Relaxed crystal structures

Zn2Ga3AlO8 (R-3m), relaxed in r2SCAN:
{"group": "R-3m", "cell": {"a": 5.87, "c": 14.259}, "sites": [["Zn", "6c", 0, 0, 0.3757], ["Al", "3a", 0, 0, 0], ["Ga", "9d", 0.5, 0, 0.5], ["O", "6c", 0, 0, 0.2382], ["O", "18h", 0.1485, 0.8515, 0.0841]]}

Zn6Si5O16 (I-43m), relaxed in r2SCAN:
{"group": "I-43m", "cell": {"a": 8.894}, "sites": [["Zn", "12d", 0.25, 0.5, 0], ["Si", "2a", 0, 0, 0], ["Si", "8c", 0.2066, 0.2066, 0.2066], ["O", "8c", 0.103, 0.103, 0.103], ["O", "24g", 0.1678, 0.1678, 0.3826]]}

ZnBeSiO4 (R-3), relaxed in r2SCAN:
{"group": "R-3", "cell": {"a": 13.106, "c": 8.846}, "sites": [["Zn", "18f", 0.0272, 0.2194, 0.0902], ["Be", "18f", 0.0217, 0.2116, 0.4206], ["Si", "18f", 0.21, 0.1942, 0.2682], ["O", "18f", 0.0878, 0.1974, 0.2787], ["O", "18f", 0.3154, 0.3321, 0.2642], ["O", "18f", 0.2177, 0.1239, 0.4192], ["O", "18f", 0.2095, 0.1298, 0.1115]]}

MgZnSiO4 (I212121), relaxed in r2SCAN:
{"group": "I2_12_12_1", "cell": {"a": 7.088, "b": 6.859, "c": 6.506}, "sites": [["Zn", "4a", 0.8386, 0, 0.25], ["Mg", "4b", 0.25, 0.0898, 0], ["Si", "4c", 0, 0.25, 0.6216], ["O", "8d", 0.3078, 0.7449, 0.2619], ["O", "8d", 0.4902, 0.9477, 0.9817]]}
